Relaxed surfaces of SrZrO3 (Imma)

Miller indices refer to the conventional cell with roughly a = 5.9 Å, b = 8.2 Å, c = 5.8 Å. A slab's termination, or an adsorbate's site, needn't be the most stable one. Unless it was free, the lattice is the bulk crystal's, which may come from another functional.

A (101) slab (18 O, 6 Sr and 6 Zr atoms), relaxed in r2SCAN with the first 10 atoms held:
30
Lattice="5.8097 0 0 0.0498 5.8095 0 0 0 26.096" pbc="T T F"
Sr 2.931 0.026 11.826
O 5.546 0.257 11.869
O 3.185 2.639 11.869
Sr 5.799 2.87 11.913
O 1.722 4.587 13.594
O 1.196 1.705 13.932
Zr 2.921 2.896 13.932
O 4.645 4.086 13.932
Zr 5.85 5.801 13.932
O 4.12 1.204 14.27
O 2.656 3.151 7.751
O 0.294 5.534 7.751
Sr 0.195 3.073 7.911
Sr 2.843 5.698 7.916
O 4.66 1.74 9.476
Zr 5.799 0.019 9.765
O 1.756 1.155 9.797
Zr 2.949 2.893 9.765
O 4.1 4.65 9.797
O 1.209 4.079 10.074
O 2.652 3.193 16
O 0.336 5.529 16
Sr 5.794 2.864 16.072
Sr 2.944 5.799 16.144
O 1.456 1.45 17.829
O 4.361 1.444 17.777
O 4.392 4.349 17.829
Zr 2.876 2.938 17.953
Zr 0.083 5.756 17.953
O 1.495 4.362 18.445

A (010) slab (18 O, 6 Sr and 6 Zr atoms), relaxed in r2SCAN with the first 10 atoms held:
30
Lattice="5.8256 0 0 0 5.8435 0 0 0 25.9946" pbc="T T F"
O 1.456 4.383 11.79
O 4.369 4.383 11.79
Zr 0 0 12.159
Zr 2.913 2.922 12.159
O 1.456 1.461 12.528
O 4.369 1.461 12.528
Sr 2.913 0.062 14.204
Sr 0 2.86 14.204
O 2.913 3.401 14.204
O 0 5.364 14.204
O 1.456 1.461 7.847
O 4.369 1.461 7.847
Zr 0 0.072 8.151
Zr 2.913 2.85 8.151
O 1.456 4.383 8.378
O 4.369 4.383 8.378
Sr 0 3.004 9.974
Sr 2.913 5.761 9.974
O 0 0.45 10.096
O 2.913 2.471 10.096
O 1.456 1.461 15.959
O 4.369 1.461 15.959
Zr 2.913 2.944 16.3
Zr 0 5.822 16.3
O 1.456 4.383 16.62
O 4.369 4.383 16.62
Sr 2.913 0.12 18.092
Sr 0 2.801 18.092
O 0 0.423 18.291
O 2.913 2.499 18.291
